Relaxed crystal structures

BaCe(O2)3 (Pm-3), relaxed in r2SCAN:
{"group": "Pm-3", "cell": {"a": 4.679}, "sites": [["Ce", "1a", 0, 0, 0], ["Ba", "1b", 0.5, 0.5, 0.5], ["O", "6f", 0.1545, 0, 0.5]]}

BaCeO2(O2) (P42/mmc), relaxed in r2SCAN:
{"group": "P4_2/mmc", "cell": {"a": 4.458, "c": 9.34}, "sites": [["Ce", "2e", 0, 0, 0.25], ["Ba", "2b", 0.5, 0.5, 0], ["O", "4j", 0.163, 0, 0], ["O", "4i", 0, 0.5, 0.2135]]}

BaCeO(O2)2 (Pmmm), relaxed in r2SCAN:
{"group": "Pmmm", "cell": {"a": 4.648, "b": 4.776, "c": 4.459}, "sites": [["Ce", "1a", 0, 0, 0], ["Ba", "1h", 0.5, 0.5, 0.5], ["O", "1c", 0, 0, 0.5], ["O", "2o", 0.5, 0.1522, 0], ["O", "2r", 0, 0.5, 0.1622]]}

Ba2Ce(O2)4 (I-42m), relaxed in r2SCAN:
{"group": "I-42m", "cell": {"a": 6.918, "c": 8.298}, "sites": [["Ce", "2a", 0, 0, 0], ["Ba", "4d", 0, 0.5, 0.25], ["O", "8i", 0.1532, 0.1532, 0.2085], ["O", "8i", 0.2295, 0.2295, 0.0547]]}
